Relaxed point defects in AgLa3SiS7 (P63)

Each is one defect in a periodic cell, named by the atoms that it adds and removes. Nearby atoms may have rearranged, and its site needn't be the most stable one. Unless it was free, the lattice is the bulk crystal's, which may come from another functional.

One S vacancy (Ag4La12S27Si4, charge +2), loosely relaxed in r2SCAN+rVV10:
47
Lattice="10.4369 0 0 5.2185 9.0387 0 0 0 11.5938" pbc="T T T"
S 4.883 1.08 1.325
S 3.711 4.286 1.287
S 7.097 3.72 1.421
S 10.317 5.987 1.414
Si 5.208 3.029 2.142
La 13.148 6.892 2.473
La 9.862 3.189 2.614
La 8.321 8.028 2.601
S 8.18 0.797 2.721
S 1.829 1.604 2.722
S 5.728 6.608 2.776
Ag 5.23 8.99 2.902
S 12.03 4.759 4.18
S 10.797 8.017 4.168
S 5.156 3.015 4.251
Si 11.518 6.434 5.349
La 7.24 1.206 5.514
La 2.518 2.11 5.56
S 9.924 2.407 5.572
La 5.617 5.722 5.607
S 7.462 8.059 5.561
S 13.552 7.359 5.684
Ag 10.428 0.002 5.772
S 4.854 1.05 7.114
S 7.044 3.724 7.107
S 10.523 6.047 7.128
S 3.621 4.245 7.184
Si 5.195 3 7.939
La 9.844 3.23 8.442
La 8.317 7.912 8.429
S 8.107 0.818 8.504
S 1.815 1.558 8.491
S 5.629 6.647 8.503
La 13.064 6.891 8.606
Ag 15.608 9.028 8.653
S 5.234 3.007 10.036
S 8.543 5.326 9.983
S 11.903 4.745 10.106
S 10.716 7.967 10.102
Si 10.357 6.006 10.884
La 7.308 1.142 11.34
La 2.543 2.145 11.302
La 5.841 5.768 11.336
S 9.974 2.38 11.432
S 13.827 7.456 11.388
S 7.509 8.229 11.406
Ag 5.23 9.036 11.577

One S vacancy (Ag4La12S27Si4, charge -2), loosely relaxed in r2SCAN+rVV10:
47
Lattice="10.4369 0 0 5.2185 9.0387 0 0 0 11.5938" pbc="T T T"
Ag 5.234 9.017 0.079
S 4.896 1.053 1.294
S 7.088 3.669 1.344
S 10.453 5.984 1.307
S 3.715 4.264 1.365
Si 5.232 2.986 2.152
La 9.827 3.201 2.631
La 8.322 7.94 2.632
S 8.151 0.782 2.703
S 1.874 1.597 2.7
La 13.202 6.831 2.741
S 5.699 6.64 2.786
Ag 0.021 0.021 3.078
S 8.596 5.436 4.051
S 5.236 2.923 4.248
S 11.85 4.634 4.249
S 10.821 7.961 4.167
Si 10.414 6.031 4.989
La 7.386 1.028 5.582
La 2.622 2.029 5.591
S 13.941 7.437 5.608
S 7.476 8.159 5.662
La 5.951 5.518 5.778
Ag 10.407 0.534 5.864
S 8.003 3.576 6.464
S 3.293 4.29 7.113
S 10.443 6.101 7.087
S 4.942 1.2 7.161
Si 5.178 3.332 7.842
La 9.961 3.171 8.307
La 13.133 6.865 8.359
La 8.377 7.911 8.387
S 8.17 0.779 8.568
S 1.894 1.474 8.57
S 5.687 6.524 8.552
Ag 5.235 8.948 8.682
S 5.18 3.08 10.023
S 11.984 4.736 10
S 8.605 5.289 9.967
S 10.796 7.936 10
Si 10.447 5.977 10.802
La 7.335 1.095 11.318
La 2.574 2.13 11.311
S 10.002 2.377 11.418
La 5.806 5.762 11.368
S 7.527 8.204 11.414
S 13.817 7.429 11.473

One S vacancy (Ag4La12S27Si4, charge +1, atomic moments summing to 0.4 μB), relaxed in r2SCAN+rVV10:
47
Lattice="10.4369 0 0 5.2185 9.0387 0 0 0 11.5938" pbc="T T T"
S 4.884 1.087 1.323
S 3.706 4.284 1.286
S 7.096 3.722 1.414
S 10.329 5.994 1.408
Si 5.209 3.036 2.148
La 13.142 6.877 2.524
La 9.875 3.186 2.621
La 8.319 8.015 2.614
S 8.172 0.798 2.713
S 1.834 1.581 2.715
S 5.725 6.609 2.765
Ag 5.218 8.985 2.918
S 5.167 3.036 4.25
S 11.974 4.714 4.164
S 10.769 8.017 4.185
Si 11.48 6.401 5.337
La 7.282 1.178 5.513
La 2.526 2.111 5.543
S 9.958 2.407 5.583
La 5.608 5.777 5.612
S 7.502 8.093 5.566
S 13.531 7.359 5.655
Ag 5.216 9.028 5.788
S 4.871 1.055 7.112
S 7.052 3.732 7.097
S 10.473 6.026 7.121
S 3.627 4.25 7.176
Si 5.204 3.007 7.926
La 9.838 3.228 8.436
La 8.315 7.917 8.422
S 8.111 0.82 8.52
S 1.821 1.561 8.492
S 5.622 6.643 8.525
La 13.07 6.898 8.574
Ag 15.614 9.03 8.66
S 5.235 3.012 10.029
S 8.547 5.331 9.991
S 11.91 4.752 10.095
S 10.725 7.968 10.091
Si 10.365 6.01 10.88
La 7.32 1.14 11.348
La 2.532 2.137 11.31
La 5.84 5.782 11.348
S 9.974 2.383 11.421
S 13.817 7.45 11.404
S 7.51 8.235 11.397
Ag 5.225 9.035 11.585

One Ag vacancy (Ag3La12S28Si4, charge -1), loosely relaxed in r2SCAN+rVV10:
47
Lattice="10.4369 0 0 5.2185 9.0387 0 0 0 11.5938" pbc="T T T"
S 4.899 1.065 1.302
S 7.081 3.71 1.329
S 3.695 4.273 1.315
S 10.436 6.027 1.344
Si 5.224 3.014 2.123
La 9.849 3.234 2.613
La 13.141 6.901 2.605
La 8.325 7.935 2.606
S 8.149 0.807 2.748
Ag 0.005 0.005 2.777
S 1.855 1.588 2.751
S 5.677 6.654 2.754
S 5.219 3.01 4.232
S 11.953 4.762 4.214
S 8.584 5.348 4.231
S 10.778 7.973 4.205
Si 10.44 6.031 5.043
La 7.327 1.111 5.561
La 2.519 2.138 5.552
La 5.811 5.803 5.562
S 13.808 7.448 5.644
S 7.515 8.233 5.642
S 9.981 2.389 5.65
Ag 5.219 9.035 5.804
S 4.879 1.071 7.118
S 7.077 3.694 7.144
S 3.709 4.283 7.124
S 10.437 6.033 7.145
Si 5.219 3.013 7.964
S 8.146 0.803 8.538
S 1.849 1.589 8.536
La 9.839 3.232 8.497
S 5.679 6.659 8.542
La 13.144 6.898 8.483
La 8.327 7.945 8.492
Ag 10.438 0.007 8.836
S 11.943 4.744 10.026
S 8.573 5.369 10.033
S 10.795 7.977 10.027
S 5.214 3.01 10.054
Si 10.438 6.031 10.836
La 7.423 1.08 11.378
La 2.459 2.083 11.372
S 10.003 2.301 11.441
La 5.796 5.891 11.388
S 13.868 7.495 11.428
S 7.429 8.27 11.429

One La vacancy (Ag4La11S28Si4, charge -3), loosely relaxed in r2SCAN+rVV10:
47
Lattice="10.4369 0 0 5.2185 9.0387 0 0 0 11.5938" pbc="T T T"
S 4.85 1.084 1.273
S 7.075 3.675 1.318
S 3.684 4.294 1.321
S 10.487 6.22 1.339
Si 5.231 3.02 2.086
S 7.987 0.657 2.673
S 5.646 6.731 2.742
La 13.097 6.868 2.682
La 8.344 7.884 2.686
S 1.983 1.474 2.781
Ag 10.356 0.222 2.886
S 5.213 3.03 4.2
S 8.572 5.272 4.196
S 12.003 4.764 4.283
S 10.762 7.926 4.277
Si 10.399 5.935 5.015
La 7.394 1.185 5.444
La 2.468 2.177 5.483
La 5.896 5.796 5.516
S 13.846 7.47 5.632
S 7.522 8.226 5.674
Ag 0.021 0.011 5.808
S 10.01 2.392 5.757
S 4.903 1.083 7.041
S 3.727 4.29 7.09
S 10.406 6.002 7.144
S 7.089 3.697 7.152
Si 5.219 3.005 7.921
La 13.133 6.897 8.418
S 8.125 0.773 8.508
La 9.854 3.215 8.52
S 5.693 6.646 8.538
La 8.338 7.941 8.456
S 1.903 1.584 8.579
Ag 0.012 0.014 8.706
S 10.803 8.008 9.943
S 5.189 2.99 10.018
S 11.951 4.787 10.045
S 8.604 5.38 10.076
Si 10.46 6.097 10.869
La 7.347 1.099 11.393
S 9.941 2.352 11.37
La 5.818 5.754 11.382
S 13.827 7.392 11.383
S 7.499 8.219 11.432
La 2.401 2.158 11.454
Ag 15.634 9.016 11.592

One La vacancy (Ag4La11S28Si4, charge -2, atomic moments summing to 0.7 μB), loosely relaxed in r2SCAN+rVV10:
47
Lattice="10.4369 0 0 5.2185 9.0387 0 0 0 11.5938" pbc="T T T"
S 4.879 1.082 1.298
S 7.087 3.695 1.343
S 3.699 4.301 1.341
S 10.475 6.162 1.339
Si 5.247 3.027 2.102
S 7.97 0.616 2.677
La 13.065 6.826 2.668
S 5.618 6.899 2.735
La 8.392 7.873 2.672
S 1.986 1.471 2.785
Ag 10.329 0.389 2.855
S 5.204 3.036 4.215
S 8.549 5.27 4.17
S 11.983 4.725 4.278
S 10.769 7.902 4.289
Si 10.376 5.911 5.012
La 7.389 1.173 5.484
La 2.473 2.181 5.541
La 5.881 5.801 5.535
S 13.837 7.444 5.624
S 7.526 8.233 5.65
S 10.008 2.37 5.74
Ag 5.23 9.031 5.793
S 4.902 1.081 7.059
S 3.731 4.292 7.109
S 10.392 5.976 7.138
S 7.095 3.695 7.153
Si 5.227 3.006 7.93
La 13.124 6.889 8.415
S 8.134 0.776 8.516
La 9.848 3.224 8.502
S 5.701 6.641 8.53
La 8.35 7.924 8.45
S 1.891 1.583 8.573
Ag 0.014 0.004 8.693
S 5.198 2.989 10.03
S 11.951 4.773 10.041
S 10.804 7.998 9.952
S 8.6 5.366 10.069
Si 10.457 6.08 10.864
La 7.351 1.108 11.381
La 2.423 2.163 11.436
S 9.95 2.347 11.375
La 5.827 5.766 11.373
S 13.83 7.399 11.376
S 7.521 8.231 11.423
Ag 5.212 9.018 11.567

One Si vacancy (Ag4La12S28Si3, charge -4), loosely relaxed in r2SCAN+rVV10:
47
Lattice="10.4369 0 0 5.2185 9.0387 0 0 0 11.5938" pbc="T T T"
Ag 5.213 9.028 0.002
S 4.904 1.074 1.232
S 3.697 4.258 1.24
S 7.063 3.712 1.258
S 10.432 6.023 1.383
Si 5.22 3.012 2.062
S 8.204 0.92 2.693
S 1.924 1.469 2.693
S 5.541 6.647 2.706
La 9.928 3.4 2.845
La 12.934 6.886 2.846
Ag 0.002 0.006 2.891
La 8.433 7.756 2.859
S 5.213 3.009 4.164
S 12.17 4.608 4.168
S 8.343 5.216 4.19
S 10.792 8.249 4.166
La 7.259 1.091 5.438
La 2.529 2.208 5.435
La 5.86 5.738 5.444
S 9.998 2.372 5.661
S 13.788 7.463 5.658
S 7.499 8.211 5.651
Ag 5.213 9.021 5.795
S 4.864 1.07 7.084
S 7.077 3.676 7.123
S 3.719 4.287 7.097
S 10.428 6.02 7.279
Si 5.216 3.006 7.907
La 9.939 3.382 8.399
La 12.946 6.913 8.382
La 8.404 7.749 8.39
S 8.138 0.814 8.542
S 1.865 1.599 8.536
S 5.669 6.637 8.545
Ag 0.009 0.005 8.689
S 5.209 3.001 10.005
S 11.994 4.769 10.118
S 8.568 5.294 10.142
S 10.738 8.003 10.114
Si 10.436 6.024 10.87
La 2.525 2.072 11.346
La 7.377 1.14 11.354
La 5.751 5.823 11.359
S 10.023 2.404 11.465
S 13.761 7.468 11.463
S 7.505 8.177 11.457

One Si vacancy (Ag4La12S28Si3, charge -3, atomic moments summing to 0.7 μB), loosely relaxed in r2SCAN+rVV10:
47
Lattice="10.4369 0 0 5.2185 9.0387 0 0 0 11.5938" pbc="T T T"
S 4.895 1.084 1.254
S 7.079 3.709 1.306
S 3.7 4.257 1.254
S 10.432 6.019 1.385
Si 5.221 3.02 2.091
S 8.182 0.847 2.712
S 1.885 1.481 2.686
S 5.583 6.615 2.717
La 9.971 3.358 2.807
La 12.975 6.837 2.818
La 8.42 7.83 2.786
Ag 5.216 9.002 2.885
S 8.352 5.281 4.148
S 10.796 8.251 4.131
S 5.225 3.022 4.194
S 12.131 4.608 4.184
La 7.283 1.106 5.484
La 2.532 2.211 5.452
La 5.805 5.765 5.502
S 9.981 2.38 5.646
S 7.499 8.204 5.631
S 13.784 7.465 5.656
Ag 5.218 9.028 5.795
S 4.87 1.073 7.092
S 7.078 3.696 7.126
S 3.712 4.286 7.117
S 10.414 6.024 7.243
Si 5.222 3.01 7.918
La 9.931 3.386 8.404
La 12.939 6.907 8.389
La 8.408 7.756 8.395
S 8.136 0.817 8.533
S 1.858 1.604 8.516
S 5.672 6.644 8.534
Ag 0.006 0.009 8.685
S 5.224 2.999 10.019
S 11.987 4.766 10.112
S 8.567 5.295 10.139
S 10.738 8 10.114
Si 10.434 6.022 10.873
La 2.528 2.082 11.319
La 5.765 5.812 11.346
La 7.375 1.125 11.35
S 10.015 2.395 11.479
S 13.773 7.455 11.465
S 7.506 8.185 11.455
Ag 5.214 9.022 11.589

One interstitial S atom (Ag4La12S29Si4, charge -2), loosely relaxed in r2SCAN+rVV10:
49
Lattice="10.4369 0 0 5.2185 9.0387 0 0 0 11.5938" pbc="T T T"
S 3.872 4.34 0.894
S 7.128 3.679 1.048
S 10.442 5.972 1.317
S 4.888 1.202 1.497
Si 5.344 3.189 2.267
S 8.162 0.473 2.617
La 13.277 6.511 2.621
S 5.872 6.609 2.569
La 8.41 8.011 2.626
S 1.761 1.63 2.674
La 9.534 3.156 2.756
Ag 5.267 8.956 2.775
S 4.045 3.999 3.851
S 6.775 3.031 3.993
S 10.888 7.956 4.138
S 8.566 5.488 4.233
S 11.712 4.694 4.261
Si 10.391 6.114 5.051
La 5.879 5.54 5.424
La 2.439 2.186 5.504
S 7.599 8.291 5.548
La 7.417 0.867 5.571
S 13.881 7.239 5.579
S 9.975 2.252 5.677
Ag 5.261 8.862 5.698
S 4.866 1.041 6.902
S 10.438 6.07 7.148
S 7.13 3.609 7.234
S 3.742 4.2 7.201
Si 5.256 2.882 7.912
S 5.773 6.617 8.417
La 13.205 6.812 8.43
La 8.382 7.967 8.375
S 8.155 0.699 8.535
S 1.844 1.579 8.506
La 9.813 3.174 8.481
Ag 5.252 8.988 8.606
S 5.227 2.725 9.985
S 11.933 4.713 9.971
S 8.615 5.372 9.955
S 10.814 7.942 9.995
Si 10.456 6.005 10.822
La 5.92 5.815 11.216
S 13.879 7.385 11.319
La 7.3 0.973 11.414
La 2.534 2.168 11.361
S 9.929 2.358 11.416
S 7.603 8.287 11.358
Ag 5.263 9.017 11.493

One interstitial S atom (Ag4La12S29Si4, charge -1, atomic moments summing to 0.6 μB), loosely relaxed in r2SCAN+rVV10:
49
Lattice="10.4369 0 0 5.2185 9.0387 0 0 0 11.5938" pbc="T T T"
S 7.121 3.68 1.047
S 3.822 4.34 0.975
S 10.453 5.985 1.31
S 4.894 1.166 1.446
Si 5.304 3.152 2.176
S 8.18 0.577 2.635
S 5.842 6.605 2.606
La 13.27 6.651 2.619
La 8.414 7.976 2.625
S 1.783 1.627 2.674
La 9.629 3.172 2.704
Ag 5.278 8.965 2.788
S 6.592 3.027 4.009
S 4.151 3.824 3.955
S 10.89 7.955 4.141
S 11.817 4.681 4.2
S 8.616 5.431 4.228
Si 10.454 6.08 5.026
La 5.913 5.636 5.474
La 7.406 0.871 5.607
La 2.406 2.129 5.552
S 13.889 7.258 5.573
S 7.572 8.238 5.559
S 9.947 2.282 5.654
Ag 5.248 8.904 5.705
S 4.857 1.038 6.937
S 10.474 6.04 7.123
S 7.115 3.607 7.205
S 3.727 4.218 7.167
Si 5.233 2.908 7.907
S 5.76 6.612 8.424
La 13.194 6.815 8.429
La 8.382 7.947 8.392
S 8.156 0.707 8.52
S 1.84 1.57 8.503
La 9.816 3.182 8.475
Ag 5.247 8.986 8.61
S 5.211 2.801 9.988
S 11.943 4.712 9.973
S 8.612 5.365 9.956
S 10.814 7.943 9.984
Si 10.459 6.005 10.811
La 5.897 5.806 11.215
La 2.528 2.149 11.336
La 7.307 1.001 11.361
S 9.945 2.357 11.413
S 13.862 7.396 11.35
S 7.586 8.261 11.376
Ag 5.257 9.011 11.502

One interstitial Ag atom (Ag5La12S28Si4, charge +1), loosely relaxed in r2SCAN+rVV10:
49
Lattice="10.4369 0 0 5.2185 9.0387 0 0 0 11.5938" pbc="T T T"
Ag 5.238 9.035 0.046
Ag 11.735 4.216 0.939
S 3.77 4.227 1.281
S 10.397 6.28 1.275
S 4.94 0.977 1.357
S 7.074 3.666 1.359
Si 5.245 2.926 2.172
S 1.83 1.573 2.742
S 5.657 6.617 2.743
La 13.131 6.902 2.675
La 8.288 7.938 2.701
S 8.107 0.746 2.774
La 9.668 3.114 2.857
Ag 5.209 9.009 2.929
S 11.908 4.727 4.183
S 10.755 7.96 4.234
S 5.201 2.973 4.259
S 8.546 5.353 4.251
Si 10.423 6.014 5.037
La 2.515 2.136 5.55
La 7.286 1.061 5.603
La 5.788 5.756 5.562
S 13.787 7.415 5.621
S 7.488 8.222 5.612
S 9.953 2.354 5.686
Ag 15.63 9 5.826
S 4.856 1.061 7.112
S 7.082 3.68 7.128
S 3.693 4.272 7.141
S 10.446 5.993 7.134
Si 5.224 3.005 7.928
La 13.155 6.93 8.424
La 8.315 7.891 8.37
S 1.861 1.584 8.517
La 9.846 3.248 8.467
S 5.67 6.65 8.524
S 8.166 0.828 8.561
Ag 0.017 0.006 8.736
S 10.751 8.104 9.909
S 5.288 3 10.033
S 11.912 4.859 9.969
S 8.571 5.363 10.021
Si 10.391 6.189 10.744
La 2.747 1.89 11.232
La 5.822 5.782 11.334
La 7.369 1.107 11.362
S 13.818 7.446 11.436
S 7.513 8.153 11.441
S 10.08 2.406 11.511

One interstitial La atom (Ag4La13S28Si4, charge +3), loosely relaxed in r2SCAN+rVV10:
49
Lattice="10.4369 0 0 5.2185 9.0387 0 0 0 11.5938" pbc="T T T"
Ag 15.614 9.028 0.014
La 7.218 0.562 0.257
S 7.003 3.552 1.236
S 4.726 1.038 1.399
S 3.641 4.259 1.394
S 10.46 6.048 1.406
Si 5.134 2.981 2.177
S 1.731 1.576 2.704
La 9.765 3.243 2.707
La 8.312 7.881 2.706
S 5.678 6.59 2.806
La 13.149 6.758 2.846
S 8.109 0.718 2.887
Ag 5.187 8.974 2.926
S 5.284 3.019 4.262
S 11.869 4.692 4.277
S 8.539 5.32 4.324
S 10.76 7.961 4.251
Si 10.405 6.032 5.075
La 2.533 2.076 5.41
S 9.941 2.369 5.637
La 5.799 5.825 5.606
S 7.484 8.223 5.639
La 7.276 1.057 5.655
S 13.797 7.448 5.704
Ag 15.639 9.036 5.843
S 3.499 4.324 6.979
S 4.789 1.071 7.131
S 6.91 3.667 7.216
S 10.484 6.145 7.181
Si 4.913 3.048 7.867
La 10.364 3.399 8.233
La 13.199 6.877 8.49
La 8.32 7.973 8.452
S 8.155 0.793 8.642
S 1.899 1.561 8.591
S 5.688 6.627 8.618
Ag 0.023 0.005 8.735
La 7.467 3.138 9.919
S 4.755 3.189 9.991
S 8.728 5.496 10.01
S 10.832 7.992 10.035
S 12.065 4.764 10.142
Si 10.581 6.075 10.923
S 9.819 2.363 11.402
La 2.409 2.105 11.455
La 5.742 5.895 11.525
S 13.823 7.311 11.548
S 7.479 8.214 11.465

One interstitial La atom (Ag4La13S28Si4, charge +2, atomic moments summing to 0.5 μB), loosely relaxed in r2SCAN+rVV10:
49
Lattice="10.4369 0 0 5.2185 9.0387 0 0 0 11.5938" pbc="T T T"
Ag 15.613 9.005 0.005
La 7.215 0.525 0.324
S 7 3.546 1.272
S 4.687 1.037 1.414
S 3.642 4.257 1.399
S 10.439 6.05 1.4
Si 5.128 2.973 2.185
S 1.732 1.583 2.719
La 9.767 3.244 2.701
La 8.308 7.892 2.709
S 5.679 6.591 2.79
La 13.132 6.82 2.784
Ag 5.197 8.972 2.927
S 8.147 0.783 2.963
S 5.265 3.009 4.272
S 11.888 4.719 4.25
S 8.546 5.326 4.323
S 10.758 7.976 4.252
Si 10.417 6.038 5.064
La 2.531 2.082 5.418
La 5.789 5.819 5.594
S 7.485 8.225 5.644
La 7.281 1.07 5.673
S 9.972 2.389 5.653
S 13.799 7.444 5.694
Ag 10.418 0.001 5.839
S 3.493 4.331 6.973
S 4.782 1.08 7.144
S 6.895 3.666 7.208
S 10.491 6.137 7.171
Si 4.912 3.063 7.872
La 10.317 3.399 8.268
La 13.204 6.877 8.502
La 8.331 7.969 8.462
S 8.181 0.761 8.57
S 1.895 1.573 8.581
S 5.707 6.629 8.59
Ag 0.041 0 8.723
La 7.459 3.05 9.949
S 4.715 3.236 9.983
S 8.72 5.47 10.01
S 10.826 7.995 10.023
S 12.043 4.767 10.137
Si 10.558 6.085 10.914
S 9.854 2.351 11.441
La 2.398 2.111 11.451
La 5.766 5.866 11.502
S 13.864 7.255 11.5
S 7.485 8.211 11.459

One interstitial Si atom (Ag4La12S28Si5, charge +4), loosely relaxed in r2SCAN+rVV10:
49
Lattice="10.4369 0 0 5.2185 9.0387 0 0 0 11.5938" pbc="T T T"
S 4.751 1.033 1.315
S 6.864 3.716 1.289
S 3.672 4.315 1.345
S 10.889 5.516 1.431
Si 5.179 2.875 2.229
Si 12.288 4.073 2.373
S 1.651 1.978 2.565
La 9.271 3.187 2.642
S 7.987 0.82 2.712
S 5.705 6.787 2.724
La 13.278 7.129 2.684
La 8.3 7.978 2.683
Ag 10.389 0.151 2.905
S 10.789 8.013 4.125
S 8.564 5.445 4.175
S 5.144 3.004 4.288
S 12.173 4.86 4.344
Si 10.356 6.166 5.022
S 9.941 2.446 5.521
S 7.522 8.308 5.549
La 7.28 1.101 5.647
La 5.813 5.823 5.593
S 13.831 7.486 5.611
La 2.543 2.133 5.692
Ag 10.437 0.065 5.754
S 7.076 3.704 7.147
S 3.72 4.302 7.134
S 10.474 6.013 7.084
S 4.876 1.061 7.207
Si 5.225 3.034 7.975
S 1.808 1.522 8.448
La 9.772 3.197 8.403
La 13.168 6.878 8.419
S 8.123 0.766 8.507
S 5.752 6.642 8.491
La 8.383 7.881 8.454
Ag 15.628 8.999 8.674
S 12.057 4.617 9.855
S 5.202 3.051 10.077
S 8.651 5.264 10.174
S 10.795 7.815 10.184
Si 10.598 5.797 10.773
La 2.514 2.069 11.115
La 7.262 1.072 11.267
La 5.856 5.899 11.253
S 9.892 2.365 11.41
S 13.833 7.419 11.423
S 7.52 8.242 11.43
Ag 10.427 0.014 11.588

One interstitial Si atom (Ag4La12S28Si5, charge +3, atomic moments summing to 0.6 μB), loosely relaxed in r2SCAN+rVV10:
49
Lattice="10.4369 0 0 5.2185 9.0387 0 0 0 11.5938" pbc="T T T"
Ag 10.411 0.027 0.025
S 4.796 1.016 1.291
S 6.883 3.719 1.279
S 3.609 4.256 1.395
S 10.56 5.954 1.366
Si 5.201 2.863 2.217
La 9.4 3.241 2.526
Si 12.29 3.787 2.506
La 13.192 7.077 2.631
La 8.367 7.826 2.613
S 8.037 0.829 2.694
S 5.679 6.737 2.685
S 1.864 1.689 2.757
Ag 10.398 0.092 2.94
S 8.579 5.358 4.236
S 10.787 7.992 4.19
S 5.188 2.989 4.279
S 12.241 4.837 4.38
Si 10.377 6.111 5.032
S 9.982 2.431 5.544
La 7.325 1.128 5.616
La 5.79 5.816 5.558
S 13.826 7.49 5.609
S 7.524 8.242 5.568
La 2.585 2.084 5.683
Ag 10.454 0.046 5.796
S 7.071 3.722 7.144
S 3.709 4.294 7.141
S 10.501 5.986 7.095
S 4.908 1.065 7.191
Si 5.226 3.039 7.969
La 9.798 3.245 8.406
La 13.142 6.886 8.43
La 8.362 7.882 8.416
S 8.138 0.799 8.487
S 1.828 1.554 8.464
S 5.704 6.663 8.468
Ag 15.635 9.03 8.699
S 11.976 4.722 9.972
S 10.777 7.936 10.021
S 5.187 3.062 10.073
S 8.594 5.333 10.072
Si 10.483 5.977 10.825
La 2.497 2.107 11.141
La 7.26 1.089 11.239
La 5.85 5.905 11.225
S 9.927 2.392 11.404
S 13.812 7.442 11.409
S 7.497 8.261 11.408

S in place of one Ag atom (Ag3La12S29Si4, charge +3), relaxed in r2SCAN+rVV10:
48
Lattice="10.4369 0 0 5.2185 9.0387 0 0 0 11.5938" pbc="T T T"
S 10.436 0 0.485
S 4.817 1.057 1.3
S 7.109 3.637 1.33
S 3.724 4.333 1.299
S 10.434 6.032 1.388
Si 5.212 3.01 2.132
S 8.119 0.783 2.676
S 1.843 1.612 2.68
La 9.845 3.252 2.744
S 5.698 6.635 2.687
La 13.125 6.888 2.737
La 8.331 7.921 2.742
Ag 10.432 0.003 3.151
S 5.205 3.008 4.217
S 11.96 4.756 4.247
S 10.777 7.978 4.24
S 8.577 5.342 4.257
Si 10.437 6.027 5.049
La 7.301 1.125 5.517
La 2.539 2.154 5.516
La 5.81 5.773 5.524
S 9.981 2.379 5.601
S 13.806 7.449 5.597
S 7.507 8.236 5.595
Ag 5.215 9.029 5.907
S 4.88 1.054 7.091
S 7.083 3.701 7.106
S 3.694 4.284 7.098
S 10.44 6.028 7.155
Si 5.219 3.011 7.862
La 9.848 3.251 8.321
La 13.117 6.904 8.313
La 8.332 7.908 8.315
S 8.142 0.817 8.531
S 1.859 1.589 8.532
S 5.67 6.646 8.538
Ag 10.438 0.004 8.689
S 5.225 3.01 9.985
S 11.962 4.777 10.08
S 8.589 5.332 10.09
S 10.765 7.973 10.07
Si 10.44 6.03 10.894
La 7.146 1.165 11.29
La 2.675 2.262 11.269
La 5.86 5.601 11.299
S 10.092 1.968 11.396
S 14.127 7.736 11.394
S 7.106 8.365 11.389

S in place of one Ag atom (Ag3La12S29Si4, charge +1), loosely relaxed in r2SCAN+rVV10:
48
Lattice="10.4369 0 0 5.2185 9.0387 0 0 0 11.5938" pbc="T T T"
S 4.848 1.063 1.316
S 7.099 3.654 1.335
S 3.729 4.304 1.337
S 10.431 6.025 1.389
Si 5.227 3.004 2.157
S 8.129 0.797 2.719
S 1.852 1.61 2.721
La 9.856 3.236 2.74
S 5.705 6.638 2.718
La 13.135 6.902 2.703
La 8.328 7.94 2.73
Ag 0.004 0.002 2.779
S 5.222 3.006 4.248
S 11.958 4.76 4.258
S 8.579 5.345 4.269
S 10.781 7.974 4.25
Si 10.438 6.028 5.071
La 2.532 2.144 5.547
La 7.32 1.112 5.553
S 9.978 2.387 5.636
La 5.804 5.788 5.56
S 13.806 7.441 5.626
S 7.512 8.232 5.62
Ag 5.215 9.031 5.743
S 4.881 1.061 7.119
S 7.084 3.697 7.135
S 3.699 4.285 7.128
S 10.432 6.026 7.175
Si 5.221 3.013 7.912
La 9.838 3.237 8.421
La 13.127 6.901 8.425
La 8.318 7.929 8.405
S 8.128 0.81 8.543
S 1.854 1.603 8.529
S 5.681 6.642 8.548
Ag 10.434 0.005 8.668
S 5.235 3.012 10.028
S 11.936 4.762 10.065
S 8.572 5.34 10.091
S 10.74 7.979 10.068
Si 10.429 6.031 10.891
La 7.238 1.096 11.341
La 2.613 2.224 11.313
La 5.818 5.706 11.348
S 10.046 2.275 11.438
S 13.814 7.459 11.422
S 7.428 8.304 11.421
S 0.027 0.013 11.46

S in place of one Ag atom (Ag3La12S29Si4, charge +2, atomic moments summing to 0.7 μB), loosely relaxed in r2SCAN+rVV10:
48
Lattice="10.4369 0 0 5.2185 9.0387 0 0 0 11.5938" pbc="T T T"
S 0.084 0.075 0.211
S 4.848 1.046 1.309
S 7.116 3.638 1.312
S 3.741 4.299 1.344
S 10.416 6.031 1.391
Si 5.249 2.99 2.146
S 8.141 0.787 2.686
S 1.874 1.622 2.727
La 9.865 3.243 2.749
S 5.709 6.64 2.692
La 13.13 6.895 2.701
La 8.332 7.939 2.744
Ag 0.018 0.009 2.926
S 5.236 2.998 4.235
S 10.781 7.982 4.244
S 11.963 4.764 4.255
S 8.584 5.348 4.269
Si 10.444 6.035 5.064
La 7.315 1.108 5.532
La 2.54 2.158 5.536
La 5.796 5.781 5.536
S 9.975 2.385 5.62
S 13.808 7.443 5.62
S 7.508 8.235 5.602
Ag 15.648 9.03 5.778
S 4.885 1.06 7.112
S 7.087 3.702 7.119
S 3.704 4.286 7.129
S 10.431 6.034 7.169
Si 5.229 3.013 7.897
La 9.839 3.252 8.372
La 13.115 6.905 8.403
La 8.302 7.918 8.353
S 1.849 1.599 8.52
S 5.669 6.657 8.543
S 8.135 0.821 8.551
Ag 10.425 0.011 8.662
S 5.266 3.006 10.017
S 11.909 4.767 10.071
S 8.551 5.34 10.104
S 10.688 7.993 10.071
Si 10.405 6.041 10.895
La 7.223 1.061 11.329
La 2.682 2.263 11.28
La 5.793 5.677 11.327
S 10.139 2.144 11.412
S 13.795 7.419 11.376
S 7.275 8.387 11.386
